Relaxed point defects in RbNa2NbO4 (I-42m)

Each is one defect in a periodic cell, named by the atoms that it adds and removes. Nearby atoms may have rearranged, and its site needn't be the most stable one. Unless it was free, the lattice is the bulk crystal's, which may come from another functional.

Rb in place of one O atom (Na12Nb6O23Rb7, charge -1, atomic moments summing to 1.3 μB), relaxed in r2SCAN:
48
Lattice="-5.9228 0 7.64 -5.9228 0 -7.64 -2.9614 -8.8842 -3.82" pbc="T T T"
Rb -5.943 -5.671 -7.549
Nb -9.406 -8.882 -7.267
O -7.812 -3.927 -6.471
O -10.233 -7.779 -5.92
Na -8.957 -5.892 -5.821
Na -5.928 -2.784 -5.654
Na -5.947 -8.822 -5.618
O -6.896 -0.858 -5.101
O -6.974 -6.815 -5.021
O -10.86 -4.818 -4.905
O -4.848 -4.691 -4.926
Rb -8.495 -8.725 -3.863
Nb -5.952 -5.776 -3.854
Rb -8.898 -2.918 -3.861
Nb -11.894 -5.967 -3.842
Rb -2.956 -2.99 -3.75
O -4.898 -6.957 -2.862
O -10.795 -7.019 -2.721
O -12.97 -4.93 -2.701
O -7.033 -4.774 -2.688
O -4.886 -0.944 -2.653
Na -11.887 -3.01 -1.959
Na -9.159 -0.069 -1.985
Na -5.873 -8.807 -1.877
Na -8.914 -5.904 -1.944
Na -5.936 -2.867 -1.893
Na -3.109 -5.943 -1.806
O -9.983 -4.045 -1.174
O -7.812 -7.783 -1.114
O -1.924 -1.888 -1.14
Rb -12.464 -8.67 -0.985
O -4.112 -4.011 -0.997
O -7.765 -1.929 -0.878
Rb -5.938 -5.964 0.034
Nb -8.921 -3.084 0.039
Nb -2.98 -2.917 0.027
Rb -0.122 -0.048 -0.034
Na -8.089 -0.297 0.615
O -10.122 -7.854 0.89
O -9.933 -1.855 1.042
O -4.021 -1.819 1.136
O -7.898 -4.182 1.158
Na -5.943 -3.001 1.785
Na -8.982 -6.026 1.954
O -6.986 -1.079 2.479
O -7.132 -7.068 2.807
Nb -5.989 -0.024 3.677
O -5.025 -1.135 4.831

Rb in place of one O atom (Na12Nb6O23Rb7, charge +2, atomic moments summing to 0.8 μB), loosely relaxed in r2SCAN:
48
Lattice="-5.9228 0 7.64 -5.9228 0 -7.64 -2.9614 -8.8842 -3.82" pbc="T T T"
Rb -8.618 -6.965 -8.53
O -7.681 -4.065 -6.54
O -10.124 -7.927 -6.32
Na -5.819 -2.883 -5.684
Na -12.11 -8.734 -5.473
Na -8.945 -5.954 -5.545
O -6.967 -7.014 -5.072
O -10.864 -4.873 -4.899
O -6.761 -0.907 -4.878
O -4.709 -4.843 -4.797
Rb -8.965 -3.038 -3.966
Nb -5.95 -5.971 -3.899
Rb -8.681 -8.837 -3.663
Nb -11.909 -5.886 -3.73
Na -3.262 -5.25 -2.97
Nb -6.538 -0.776 -3.015
O -4.86 -7.025 -2.788
O -7.066 -4.931 -2.823
O -10.835 -6.999 -2.657
O -12.944 -4.808 -2.602
O -4.861 -1.432 -2.506
Na -11.815 -2.929 -1.967
Na -8.873 -5.945 -1.906
Na -3.021 -0.09 -1.924
Na -5.822 -3.395 -1.692
O -7.629 -1.729 -1.39
O -9.872 -3.95 -1.252
O -1.878 -1.985 -1.197
O -7.75 -7.802 -1.067
O -3.924 -4.324 -1.008
Nb -8.763 -2.848 -0.256
Rb -0.157 -0.11 -0.09
Nb -2.872 -3.079 -0.048
Rb -5.933 -6.037 0.083
Rb -11.603 -5.732 0.062
O -7.705 -3.948 0.802
O -9.819 -1.772 0.849
O -9.996 -7.839 1.02
O -3.937 -1.972 1.028
Na -8.867 -5.899 1.716
Na -8.582 -0.118 1.712
Na -5.84 -2.991 1.818
Na -2.877 -0.061 1.96
O -6.849 -1.119 2.647
O -7.248 -6.901 2.958
Rb -8.817 -2.689 3.654
Nb -5.874 -0.015 3.814
O -4.807 -1.052 4.951

Na in place of one O atom (Na13Nb6O23Rb6, charge +1), relaxed in r2SCAN:
48
Lattice="-5.9228 0 7.64 -5.9228 0 -7.64 -2.9614 -8.8842 -3.82" pbc="T T T"
Rb -5.865 -5.865 -7.55
O -7.785 -3.977 -6.558
O -10.036 -7.782 -6.451
Na -5.956 -8.871 -5.87
Na -8.865 -5.881 -5.784
Na -5.917 -2.911 -5.692
O -6.943 -0.982 -4.975
O -6.969 -6.994 -4.939
O -10.779 -4.831 -4.868
O -4.853 -4.788 -4.899
Rb -8.756 -8.853 -3.811
Nb -11.837 -5.93 -3.792
Nb -5.913 -5.91 -3.838
Rb -8.859 -2.922 -3.828
Nb -6.033 -0.062 -3.645
O -4.715 -6.952 -2.811
O -10.856 -7.074 -2.668
O -7.005 -4.874 -2.722
O -4.871 -1.13 -2.677
O -13.013 -5.005 -2.643
Na -13.578 -7.556 -2.283
Na -11.88 -3.024 -2.005
Na -5.84 -8.757 -1.87
Na -8.891 -5.938 -1.895
Na -3.292 -5.457 -1.92
Na -6.01 -2.97 -1.877
Na -8.883 -0.04 -1.789
O -9.99 -4.037 -1.153
O -1.996 -1.974 -1.246
O -7.775 -7.81 -1.107
O -7.77 -1.878 -0.943
O -4.301 -3.934 -0.779
Rb -0.232 -0.233 -0.243
Nb -8.931 -2.999 0.002
Rb -6.01 -5.966 0.066
Nb -2.994 -2.884 0.063
O -9.934 -7.86 1.037
O -9.995 -1.842 1.045
O -7.898 -4.1 1.118
O -3.919 -1.729 1.195
Na -5.864 -3.022 1.728
Na -8.458 -0.317 1.703
Na -8.917 -5.982 1.986
O -6.831 -1.245 2.759
O -7.072 -7.092 2.933
Rb -8.884 -2.908 3.768
Nb -5.839 -0.048 3.809
O -4.781 -1.064 4.972

Na in place of one O atom (Na13Nb6O23Rb6, charge -1), relaxed in r2SCAN:
48
Lattice="-5.9228 0 7.64 -5.9228 0 -7.64 -2.9614 -8.8842 -3.82" pbc="T T T"
Na -7.585 -8.751 -9.305
O -7.782 -3.982 -6.578
O -10.181 -7.783 -6.325
Na -6.066 -8.807 -6.054
Na -8.918 -5.955 -5.808
Na -5.982 -2.896 -5.668
O -6.784 -0.816 -5.191
O -6.943 -6.916 -5.004
O -10.869 -4.861 -5.038
O -4.843 -4.742 -4.914
Rb -3.207 -8.841 -4.076
Nb -11.861 -5.948 -3.859
Nb -5.936 -5.837 -3.855
Rb -9.028 -3.024 -3.852
Rb -8.548 -8.774 -3.813
Rb -2.992 -2.889 -3.778
Nb -6.412 -0.322 -3.399
O -10.512 -6.903 -2.945
O -4.856 -6.922 -2.784
O -12.867 -4.771 -2.779
O -7.053 -4.803 -2.753
O -5.002 -1.216 -2.549
Na -2.982 -5.799 -1.958
Na -5.847 -8.829 -1.883
Na -8.852 -5.86 -1.861
Na -11.875 -2.933 -1.929
Na -6.071 -3.029 -1.72
Na -9.015 -0.065 -1.74
O -1.995 -1.861 -1.187
O -7.761 -7.813 -1.108
O -9.921 -3.898 -1.131
O -4.125 -4.043 -0.996
O -7.725 -1.712 -0.577
Nb -8.858 -8.878 -0.019
Rb -5.949 -5.967 0.034
Rb -11.77 -5.803 -0.014
Nb -2.988 -2.929 -0.003
Nb -8.925 -2.95 0.15
O -9.963 -7.776 1.026
O -7.885 -4.119 1.167
O -3.99 -1.85 1.156
O -10.004 -1.844 1.219
Na -8.144 -0.163 1.246
Na -5.948 -2.998 1.823
Na -8.925 -5.93 1.984
O -7.071 -7.006 2.714
O -6.892 -1.167 2.738
O -4.888 -1.048 4.972

Na in place of one O atom (Na13Nb6O23Rb6, charge +2, atomic moments summing to 0.5 μB), relaxed in r2SCAN:
48
Lattice="-5.9228 0 7.64 -5.9228 0 -7.64 -2.9614 -8.8842 -3.82" pbc="T T T"
Na -8.315 -7.167 -10.165
Rb -5.88 -5.913 -7.576
O -7.776 -4.022 -6.47
O -9.937 -7.832 -6.435
Na -8.871 -5.861 -5.634
Na -5.899 -3.017 -5.607
O -6.891 -7.026 -4.948
O -10.865 -4.835 -4.842
O -6.913 -1.031 -4.839
O -4.726 -4.819 -4.734
O -12.98 -7.196 -4.64
Rb -8.709 -8.86 -3.776
Nb -5.861 -5.972 -3.793
Rb -8.888 -2.979 -3.796
Nb -11.854 -5.972 -3.744
Nb -5.927 -0.064 -3.636
O -10.742 -6.996 -2.653
O -4.627 -6.959 -2.713
O -6.953 -4.913 -2.715
O -13.108 -5.088 -2.625
O -4.828 -1.148 -2.648
Na -3.501 -4.902 -2.294
Na -11.903 -3.115 -2.052
Na -8.925 -0.056 -1.898
Na -2.91 -0.061 -1.913
Na -5.794 -8.757 -1.783
Na -8.845 -5.917 -1.845
Na -6.058 -2.979 -1.803
O -1.998 -2.103 -1.251
O -7.728 -7.778 -1.072
O -10.017 -4.034 -1.14
O -7.833 -1.827 -0.953
O -4.385 -3.896 -0.613
Nb -8.947 -3.002 0.001
Rb -5.961 -5.991 0.126
Nb -2.973 -2.918 0.14
O -9.945 -7.91 1.028
O -7.884 -4.118 1.062
O -10.009 -1.91 1.118
O -3.813 -1.682 1.242
Na -8.513 -0.217 1.436
Na -5.838 -3.013 1.664
Na -8.877 -6.025 1.914
O -6.848 -1.129 2.559
Rb -8.753 -2.755 3.616
Nb -5.861 -0.047 3.734
O -4.842 -1.136 4.871
Rb -6.046 -0.427 7.331

Na in place of one O atom (Na13Nb6O23Rb6, charge -2, atomic moments summing to 0.5 μB), relaxed in r2SCAN:
48
Lattice="-5.9228 0 7.64 -5.9228 0 -7.64 -2.9614 -8.8842 -3.82" pbc="T T T"
Rb -5.72 -5.624 -7.379
O -7.8 -3.917 -6.53
O -10.046 -7.825 -6.32
Na -8.889 -5.918 -5.972
Na -5.997 -8.817 -5.95
Na -5.968 -2.868 -5.606
O -6.939 -0.914 -5.149
O -7.005 -6.882 -5.002
O -10.761 -4.854 -5.008
O -4.846 -4.765 -4.782
Rb -8.712 -8.772 -3.873
Nb -11.848 -5.955 -3.946
Rb -8.927 -2.91 -3.901
Nb -6.019 -5.854 -3.796
Rb -3.042 -2.836 -3.81
Nb -6.107 -0.123 -3.642
O -10.889 -7.097 -2.764
O -4.971 -6.975 -2.739
O -12.98 -5.007 -2.749
O -7.112 -4.813 -2.674
O -4.928 -1.123 -2.512
Na -11.911 -2.995 -2.077
Na -8.982 -5.975 -1.953
Na -3.264 -5.661 -1.998
Na -5.919 -8.831 -1.871
Na -6.058 -2.924 -1.813
Na -8.864 -0.087 -1.815
Na -12.951 -7.426 -1.533
O -9.959 -4.013 -1.313
O -1.946 -1.885 -1.212
O -7.862 -7.823 -1.134
O -4.215 -3.958 -0.929
O -7.758 -1.8 -0.684
Rb -0.079 -0.082 -0.076
Rb -5.939 -6.058 0.005
Nb -8.927 -3.11 -0.017
Nb -2.984 -2.881 -0.005
O -9.931 -7.812 1.138
O -7.886 -4.243 1.051
O -10.02 -2.106 1.101
O -3.991 -1.78 1.122
Na -8.335 -0.51 1.431
Na -5.917 -3.048 1.711
Na -8.901 -5.977 2.07
O -7.005 -7.055 2.646
O -6.83 -1.313 2.833
Nb -5.907 -0.022 3.844
O -4.823 -1.036 4.995

Na in place of one Nb atom (Na13Nb5O24Rb6, charge -4), relaxed in r2SCAN:
48
Lattice="-5.9228 0 7.64 -5.9228 0 -7.64 -2.9614 -8.8842 -3.82" pbc="T T T"
Rb -8.889 -8.874 -11.155
O -7.551 -7.595 -9.11
Rb -6.034 -5.988 -7.687
O -7.864 -4.103 -6.558
O -10.214 -7.611 -6.224
Na -8.946 -5.945 -5.761
Na -5.956 -2.91 -5.728
O -7.283 -1.288 -5.295
O -6.969 -6.925 -4.889
O -4.808 -4.78 -4.914
O -10.834 -4.784 -4.841
Rb -8.838 -2.892 -3.891
Na -5.931 -0.014 -3.861
Nb -11.851 -5.997 -3.812
Nb -5.922 -5.827 -3.82
Rb -2.996 -2.906 -3.736
O -10.644 -6.994 -2.761
O -12.852 -4.774 -2.782
O -4.876 -6.907 -2.736
O -7.027 -4.77 -2.725
O -4.599 -1.273 -2.444
Na -8.862 -5.933 -1.964
Na -5.95 -8.864 -1.923
Na -2.905 -5.922 -1.869
Na -11.808 -2.975 -1.922
Na -5.86 -2.909 -1.882
Na -8.895 -0.004 -1.915
Na -2.961 -0.002 -1.914
O -7.809 -7.769 -1.065
O -9.991 -4.128 -1.073
O -7.841 -1.965 -1.085
O -1.754 -1.912 -1.055
O -3.951 -4.077 -1.021
Rb -5.926 0 -0.342
Nb -8.888 -8.872 -0.003
Rb -5.817 -5.977 0.046
Nb -8.883 -3.054 -0.002
Nb -2.94 -2.89 0.039
O -9.972 -7.777 1.062
O -7.778 -4.126 1.073
O -9.927 -1.962 1.076
O -4.18 -1.907 1.07
Na -5.958 -2.984 1.937
Na -8.877 -0.013 1.913
Na -8.907 -5.938 1.952
O -7.121 -6.982 2.754
O -7.003 -1.093 2.756
O -4.848 -1.089 4.88

Na in place of one Nb atom (Na13Nb5O24Rb6, charge -3, atomic moments summing to 0.8 μB), relaxed in r2SCAN:
48
Lattice="-5.9228 0 7.64 -5.9228 0 -7.64 -2.9614 -8.8842 -3.82" pbc="T T T"
Rb -8.884 -8.875 -11.236
O -7.588 -7.615 -9.097
Rb -6.026 -5.994 -7.676
O -7.85 -4.095 -6.557
O -10.155 -7.659 -6.251
Na -5.938 -2.929 -5.751
Na -5.923 -8.869 -5.721
Na -8.921 -5.946 -5.747
O -7.241 -1.269 -5.293
O -6.975 -6.939 -4.881
O -10.806 -4.806 -4.854
O -4.807 -4.792 -4.911
Rb -8.828 -2.888 -3.88
Na -5.934 -0.004 -3.893
Nb -11.851 -5.97 -3.805
Nb -5.919 -5.84 -3.816
Rb -3.011 -2.892 -3.749
O -10.675 -6.992 -2.75
O -4.868 -6.92 -2.732
O -7.022 -4.779 -2.723
O -4.656 -1.226 -2.452
Na -5.943 -8.862 -1.934
Na -8.866 -5.931 -1.948
Na -2.926 -5.911 -1.885
Na -11.827 -2.969 -1.908
Na -5.892 -2.914 -1.873
Na -8.892 -0.016 -1.905
O -7.803 -7.777 -1.065
O -9.998 -4.119 -1.067
O -7.843 -1.951 -1.083
O -1.8 -1.899 -1.067
O -3.979 -4.054 -1.038
Rb -5.931 -0.002 -0.226
Nb -8.886 -8.878 -0.002
Rb -5.819 -5.985 0.038
Nb -8.884 -3.046 0
Nb -2.944 -2.905 0.038
O -9.969 -7.786 1.068
O -7.77 -4.118 1.068
O -9.925 -1.952 1.082
O -4.151 -1.901 1.079
Na -8.894 -5.94 1.937
Na -5.948 -2.986 1.939
Na -8.878 -0.016 1.9
O -7.074 -6.982 2.736
O -7.005 -1.094 2.754
O -6.958 -4.777 4.864
O -4.847 -1.093 4.887

Nb in place of one O atom (Na12Nb7O23Rb6, charge +1), loosely relaxed in r2SCAN:
48
Lattice="-5.9228 0 7.64 -5.9228 0 -7.64 -2.9614 -8.8842 -3.82" pbc="T T T"
Nb -8.183 -6.691 -9.899
Nb -8.902 -8.778 -7.813
Na -9.37 -5.652 -7.553
O -9.689 -7.608 -6.557
O -8.027 -4.089 -6.515
Na -11.637 -8.875 -6.04
Na -6.019 -2.934 -5.684
Na -8.414 -6.078 -5.213
O -4.753 -4.843 -5.043
O -7.146 -0.988 -4.917
O -6.555 -7.213 -4.542
Nb -11.965 -6.143 -3.92
O -10.111 -5.806 -3.856
Rb -8.964 -3.01 -3.886
Rb -9.073 -8.737 -3.804
Nb -5.576 -5.856 -3.739
O -4.414 -0.795 -3.384
O -6.814 -4.744 -2.903
O -12.378 -7.636 -2.604
O -4.317 -6.646 -2.476
O -13.127 -4.983 -2.507
Na -5.902 -8.751 -2.125
Na -8.771 -5.748 -2.096
Na -11.852 -3.076 -2.083
Na -5.96 -2.743 -2.064
Na -2.794 -0.01 -2.023
O -7.836 -7.723 -1.321
O -9.94 -4.034 -1.221
O -1.817 -1.891 -1.106
O -7.82 -1.81 -1.122
O -4.225 -3.792 -0.99
Rb -11.584 -0.212 -0.392
Nb -8.8 -8.856 -0.161
Rb -6.166 -5.833 -0.25
Nb -8.918 -2.949 -0.092
Nb -2.991 -2.818 0.019
Rb -11.661 -5.834 0.083
O -9.839 -7.802 0.982
O -7.8 -4.021 0.955
O -10.088 -2.042 1.037
O -4.052 -1.707 1.078
Na -6.003 -2.833 1.653
Na -8.755 -5.931 1.812
O -6.668 -6.858 2.144
Na -9.068 -0.533 2.309
O -6.961 -1.082 2.654
Rb -8.76 -3.121 3.825
O -4.736 -1.052 4.716

Nb in place of one O atom (Na12Nb7O23Rb6, charge +3), loosely relaxed in r2SCAN:
48
Lattice="-5.9228 0 7.64 -5.9228 0 -7.64 -2.9614 -8.8842 -3.82" pbc="T T T"
Nb -8.17 -6.977 -10.503
Na -8.971 -5.573 -8.227
Nb -8.746 -8.798 -7.979
O -9.551 -7.428 -7.028
O -7.993 -4.119 -6.637
Na -6.063 -2.966 -5.784
Na -8.794 -5.913 -5.383
O -4.914 -4.746 -5.087
O -7.032 -0.987 -4.991
O -11.011 -4.794 -4.878
O -6.752 -7.046 -4.722
O -12.844 -7.547 -4.292
Nb -5.723 -5.802 -3.828
Rb -8.932 -2.966 -3.847
Nb -11.694 -5.967 -3.621
O -4.72 -0.915 -3.055
O -4.147 -6.624 -2.879
O -6.862 -4.785 -2.8
O -10.398 -6.913 -2.743
O -13.093 -5.45 -2.121
Na -11.908 -3.142 -1.994
Na -6.016 -2.771 -2.016
Na -8.946 -0.139 -1.96
Na -2.915 -0.028 -2.024
Na -5.932 -8.801 -1.822
Na -8.66 -5.85 -1.807
O -2.05 -2.05 -1.29
O -9.99 -4.054 -1.129
O -7.677 -7.742 -0.951
O -7.834 -1.819 -0.985
O -4.414 -3.821 -0.859
Rb -5.785 -0.01 -0.086
Nb -8.956 -2.967 0.004
Nb -3.103 -2.855 0.038
Rb -11.711 -5.988 0.161
Rb -6.001 -5.834 0.162
O -9.877 -7.894 1.143
O -7.903 -4.065 1.099
O -10.06 -1.903 1.092
O -3.971 -1.683 1.194
Na -8.585 -0.175 1.485
Na -9.001 -5.905 1.711
Na -5.96 -2.902 1.743
O -6.941 -1.05 2.627
Rb -8.859 -2.963 3.743
Nb -5.873 -0.033 3.775
O -4.874 -1.188 4.865
Rb -6.109 -0.562 7.309

Nb in place of one O atom (Na12Nb7O23Rb6, charge -1, atomic moments summing to 2.8 μB), loosely relaxed in r2SCAN:
48
Lattice="-5.9228 0 7.64 -5.9228 0 -7.64 -2.9614 -8.8842 -3.82" pbc="T T T"
Nb -8.788 -8.741 -7.666
Rb -5.611 -5.52 -7.11
O -9.935 -7.719 -6.558
O -7.76 -3.847 -6.465
Na -5.948 -8.733 -5.99
Na -8.894 -5.814 -5.93
Na -5.906 -2.812 -5.527
O -6.9 -0.897 -5.012
O -7.084 -6.812 -4.88
O -10.734 -4.798 -4.694
O -4.85 -4.725 -4.577
Nb -11.961 -6.119 -3.989
Rb -8.75 -8.841 -3.932
Rb -8.822 -2.896 -3.872
Rb -2.95 -2.869 -3.797
Nb -6.064 -5.838 -3.664
O -10.884 -7.318 -2.863
O -5.026 -7.01 -2.672
O -4.851 -1.054 -2.729
O -7.12 -4.769 -2.541
Na -11.856 -3.078 -2.189
Na -9.081 -6.037 -2.085
Na -3.38 -5.651 -1.982
Na -5.932 -2.854 -1.905
Na -8.733 -0.044 -1.947
Na -5.898 -8.849 -1.792
Nb -12.837 -7.076 -1.594
O -9.964 -4.106 -1.317
O -7.867 -7.8 -1.173
O -1.872 -1.911 -1.222
O -4.182 -3.912 -0.887
O -7.766 -1.857 -0.927
Nb -8.892 -3.131 -0.122
Rb -5.974 -5.979 -0.02
Nb -2.925 -2.848 0.018
O -7.874 -4.187 1.047
O -10.045 -2.167 0.965
O -3.962 -1.738 1.106
O -9.86 -7.799 1.151
Na -8.482 -0.57 1.525
Na -5.847 -3.058 1.813
Na -8.905 -5.939 2.125
O -6.997 -7.082 2.381
O -6.83 -1.267 2.843
Nb -5.858 -0.002 3.842
O -7.251 -5.083 4.826
O -4.702 -1.045 4.883
Rb -5.945 -0.079 7.568

Nb in place of one O atom (Na12Nb7O23Rb6, charge +2, atomic moments summing to 2.5 μB), loosely relaxed in r2SCAN:
48
Lattice="-5.9228 0 7.64 -5.9228 0 -7.64 -2.9614 -8.8842 -3.82" pbc="T T T"
Nb -8.816 -8.62 -8.061
Na -8.816 -5.638 -7.735
O -9.685 -7.575 -6.734
O -7.883 -4.014 -6.564
Na -5.773 -8.813 -5.889
Na -5.921 -2.986 -5.72
Na -8.934 -5.979 -5.113
O -6.908 -7.045 -4.894
O -4.833 -4.866 -4.913
O -6.951 -1.078 -4.921
O -10.983 -4.802 -4.731
Rb -8.884 -2.949 -3.891
Nb -5.894 -5.936 -3.82
O -4.166 -0.309 -3.764
Nb -11.834 -5.96 -3.548
O -7.053 -4.881 -2.819
O -10.591 -7.051 -2.733
O -4.771 -7.019 -2.667
Nb -2.737 -6.653 -2.679
O -13.068 -5.134 -2.29
Na -11.881 -3.027 -2.091
Na -8.603 -0.114 -2.137
Na -5.854 -8.876 -1.942
Na -6.05 -3.091 -1.908
Na -8.822 -5.919 -1.789
O -2.014 -1.914 -1.263
O -7.703 -7.807 -1.208
O -10.013 -4.037 -1.194
O -7.758 -1.905 -1.113
O -4.242 -3.939 -0.89
Rb -11.758 -0.514 -0.35
Nb -8.889 -3.01 -0.083
Rb -5.986 -5.976 0.015
Nb -3.016 -2.847 0.015
Rb -5.86 -0.059 -0.021
Rb -11.699 -5.975 0.131
O -7.823 -4.156 0.95
O -9.787 -7.829 0.999
O -9.932 -1.988 1.071
O -4.008 -1.755 1.139
Na -8.881 -5.943 1.829
Na -5.933 -3.014 1.759
Na -8.792 -0.167 1.956
O -6.88 -1.167 2.674
O -7.321 -7.035 3.316
Nb -5.792 -0.037 3.696
Rb -8.887 -2.931 3.76
O -4.681 -1.061 4.812

Nb in place of one O atom (Na12Nb7O23Rb6, charge -2, atomic moments summing to 2.2 μB), loosely relaxed in r2SCAN:
48
Lattice="-5.9228 0 7.64 -5.9228 0 -7.64 -2.9614 -8.8842 -3.82" pbc="T T T"
Nb -8.721 -8.67 -7.7
Rb -5.64 -5.508 -7.076
O -9.969 -7.754 -6.542
O -7.764 -3.812 -6.393
Na -5.953 -8.699 -6.004
Na -8.883 -5.853 -5.976
Na -5.898 -2.743 -5.532
O -6.883 -0.822 -5.048
O -7.095 -6.801 -4.82
O -10.73 -4.748 -4.629
O -4.89 -4.663 -4.559
Rb -8.748 -8.87 -3.976
Nb -11.968 -6.137 -4.027
Rb -8.796 -2.861 -3.863
Rb -2.961 -2.858 -3.79
Nb -6.075 -5.798 -3.63
O -10.886 -7.417 -2.971
O -5.016 -6.962 -2.657
O -4.83 -1.023 -2.742
O -7.138 -4.753 -2.491
Na -11.864 -3.156 -2.26
Na -9.137 -6.084 -2.134
Na -3.365 -5.671 -1.858
Na -5.92 -2.828 -1.925
Na -8.735 -0.054 -1.901
Na -5.879 -8.807 -1.777
Nb -12.763 -7.081 -1.63
O -9.969 -4.148 -1.335
O -7.882 -7.799 -1.172
O -1.834 -1.965 -1.221
O -7.762 -1.903 -0.964
O -4.218 -3.878 -0.841
Nb -8.882 -3.176 -0.151
Nb -8.825 -8.878 0.037
Rb -5.971 -6 -0.002
Nb -2.907 -2.851 0.039
O -10.037 -2.201 0.918
O -7.862 -4.199 1.048
O -3.926 -1.7 1.1
O -9.843 -7.795 1.197
Na -8.505 -0.611 1.564
Na -5.819 -3.065 1.798
Na -8.902 -5.906 2.226
O -7.018 -7.11 2.341
O -6.811 -1.289 2.862
O -7.398 -5.135 4.657
O -4.702 -1.048 4.878
Rb -5.932 -0.079 7.576

Nb in place of one Na atom (Na11Nb7O24Rb6, charge +4), loosely relaxed in r2SCAN:
48
Lattice="-5.9228 0 7.64 -5.9228 0 -7.64 -2.9614 -8.8842 -3.82" pbc="T T T"
O -8.16 -7.357 -9.025
Nb -8.99 -8.687 -7.728
Rb -5.925 -5.916 -7.629
O -9.922 -7.71 -6.486
O -7.733 -3.966 -6.411
Na -6.027 -2.673 -5.766
Na -8.861 -5.874 -5.55
O -10.902 -4.796 -4.855
O -6.793 -7.017 -4.791
O -7.141 -1.021 -4.726
Rb -8.898 -8.859 -3.902
O -4.154 -5.389 -3.904
Nb -11.924 -5.954 -3.846
Rb -8.974 -2.991 -3.791
Nb -5.939 -6.132 -3.45
O -4.78 -0.815 -2.999
O -6.945 -4.788 -2.755
O -10.843 -6.932 -2.728
Nb -3.175 -5.869 -2.195
O -4.834 -7.102 -2.149
Na -11.791 -2.803 -2.083
Na -6.087 -2.697 -2.113
Na -8.851 -0.047 -2.03
Na -2.881 -0.019 -1.998
Na -8.997 -5.809 -1.882
O -7.798 -7.672 -1.363
O -10.101 -3.964 -1.134
O -1.884 -2.027 -1.112
O -7.86 -1.858 -1.076
O -3.807 -4.548 -1.022
Nb -8.869 -8.755 -0.221
Nb -2.883 -3.077 0.026
Nb -8.991 -2.921 -0.028
Rb -6.096 -5.905 0.196
O -9.944 -7.74 0.942
O -4.083 -2.018 0.913
O -7.984 -4.022 1.106
O -10.07 -1.823 1.066
Na -8.823 -0.023 1.689
Na -8.854 -5.969 1.838
Na -6.028 -2.918 1.799
Na -3.116 -0.212 2.042
O -6.986 -0.99 2.564
O -6.954 -7.083 2.698
Rb -8.863 -2.728 3.627
O -4.812 -0.953 4.664
O -7.451 -5.041 4.859
Rb -5.926 -0.074 7.34

Nb in place of one Na atom (Na11Nb7O24Rb6, charge +3, atomic moments summing to 0.9 μB), loosely relaxed in r2SCAN:
48
Lattice="-5.9228 0 7.64 -5.9228 0 -7.64 -2.9614 -8.8842 -3.82" pbc="T T T"
O -8.137 -7.427 -9.079
Nb -8.999 -8.668 -7.776
Rb -5.947 -5.94 -7.65
O -9.922 -7.686 -6.516
O -7.742 -3.964 -6.435
Na -6.037 -2.697 -5.734
Na -8.853 -5.869 -5.559
O -6.791 -6.982 -4.793
O -10.902 -4.785 -4.822
O -7.165 -1.011 -4.761
O -4.032 -5.37 -4.036
Rb -8.922 -8.82 -3.869
Nb -11.928 -5.954 -3.81
Rb -8.967 -2.985 -3.788
Nb -5.846 -6.04 -3.523
O -4.786 -0.808 -3.041
O -10.818 -6.945 -2.716
O -6.879 -4.748 -2.741
O -4.837 -7.136 -2.213
Nb -3.226 -5.854 -2.244
Na -11.865 -8.879 -2.06
Na -11.833 -2.921 -2.054
Na -6.066 -2.663 -2.098
Na -8.875 -0.029 -2.044
Na -2.939 0.001 -1.962
Na -8.94 -5.84 -1.893
O -7.838 -7.712 -1.217
O -3.828 -4.468 -1.069
O -10.06 -3.994 -1.128
O -1.898 -2.001 -1.119
O -7.866 -1.833 -1.083
Nb -8.918 -8.818 -0.143
Nb -2.899 -3.063 0.007
Nb -8.976 -2.919 -0.031
Rb -6.06 -5.903 0.167
O -4.106 -2.007 0.906
O -9.99 -7.784 1.003
O -7.942 -4.016 1.076
O -10.073 -1.854 1.076
Na -8.801 -5.996 1.785
Na -6.021 -2.928 1.83
Na -3.133 -0.148 1.978
O -7.024 -1.004 2.573
O -6.959 -7.08 2.716
Rb -8.855 -2.752 3.647
O -4.87 -1.036 4.738
O -7.359 -5.014 4.916
Rb -5.94 -0.079 7.387
